Relaxed surfaces of MgAl2C2 (P-3m1)

Miller indices refer to the conventional cell with roughly a = 3.4 Å, c = 5.8 Å. A slab's termination, or an adsorbate's site, needn't be the most stable one. Unless it was free, the lattice is the bulk crystal's, which may come from another functional.

A (0001) slab (6 Al, 6 C and 3 Mg atoms), relaxed in r2SCAN:
15
Lattice="3.3731 0 0 -1.6866 2.9212 0 0 0 29.9461" pbc="T T F"
Al 0 1.947 7.184
C 1.687 0.974 7.601
Mg 0 0 9.187
C 0 1.947 10.756
Al 1.687 0.974 11.215
Al 0 1.947 12.946
C 1.687 0.974 13.408
Mg 0 0 14.973
C 0 1.947 16.538
Al 1.687 0.974 17
Al 0 1.947 18.731
C 1.687 0.974 19.19
Mg 0 0 20.759
C 0 1.947 22.345
Al 1.687 0.974 22.762

A (01-11) slab (12 Al, 12 C and 6 Mg atoms), relaxed in r2SCAN:
30
Lattice="3.3731 0 0 -1.6866 6.4806 0 0 0 29.0064" pbc="T T F"
Al 1.687 3.717 7.344
C 0 4.613 7.786
Mg 0 0.116 7.951
C 1.687 1.844 8.166
Al 0 2.628 8.86
Al 0 5.103 9.749
C 1.687 5.947 10.421
Mg 1.687 1.309 10.627
C 0 3.148 10.793
Al 1.687 4.006 11.423
Al 1.687 6.415 12.38
C 1.687 0.79 13.03
Mg 0 2.636 13.196
C 1.687 4.473 13.374
Al 0 5.32 14.031
Al 1.687 1.263 14.975
C 0 2.111 15.633
Mg 1.687 3.948 15.811
C 0 5.794 15.976
Al 0 0.169 16.627
Al 0 2.578 17.583
C 1.687 3.436 18.213
Mg 0 5.274 18.379
C 0 0.637 18.585
Al 1.687 1.481 19.258
Al 1.687 3.956 20.147
C 0 4.74 20.841
Mg 1.687 6.468 21.056
C 1.687 1.971 21.22
Al 0 2.867 21.663

A (01-12) slab (24 Al, 24 C and 12 Mg atoms), relaxed in r2SCAN:
60
Lattice="6.7463 0 0 0 8.2218 0 0 0 26.6522" pbc="T T F"
Mg 0 7.697 7.299
Al 0 5.097 7.449
Al 3.373 5.431 7.443
C 1.605 6.235 7.607
C 5.141 6.235 7.607
C 3.373 3.881 8.83
C 0 3.769 8.911
Mg 1.748 2.18 9.208
Mg 4.998 2.18 9.208
Al 1.687 4.829 9.247
Al 5.06 4.829 9.247
Al 1.774 7.486 9.223
Al 4.972 7.486 9.223
C 0 0.25 9.501
C 3.373 0.307 9.681
C 1.697 5.959 10.888
C 5.049 5.959 10.888
Al 0 6.944 11.155
Al 3.373 6.994 11.234
Al 0 1.335 11.266
Mg 0 4.117 11.325
Mg 3.373 4.186 11.347
Al 3.373 1.366 11.359
C 1.671 2.359 11.702
C 5.075 2.359 11.702
C 0 8.028 12.842
C 3.373 8.049 12.923
Al 1.67 0.83 13.228
Al 5.076 0.83 13.228
Mg 1.661 6.227 13.326
Mg 5.085 6.227 13.326
Al 1.67 3.403 13.424
Al 5.076 3.403 13.424
C 3.373 4.406 13.729
C 0 4.427 13.81
C 1.671 1.874 14.95
C 5.075 1.874 14.95
Mg 3.373 0.047 15.305
Mg 0 0.116 15.327
Al 3.373 2.867 15.294
Al 0 2.898 15.386
Al 3.373 5.46 15.418
Al 0 5.511 15.498
C 1.697 6.496 15.764
C 5.049 6.496 15.764
C 3.373 3.926 16.971
C 0 3.983 17.151
Mg 1.748 2.053 17.444
Mg 4.998 2.053 17.444
Al 1.774 4.969 17.429
Al 4.972 4.969 17.429
Al 1.687 7.625 17.405
Al 5.06 7.625 17.405
C 0 0.464 17.741
C 3.373 0.352 17.822
C 1.605 6.22 19.045
C 5.141 6.22 19.045
Al 3.373 7.024 19.209
Al 0 7.357 19.203
Mg 0 4.758 19.354
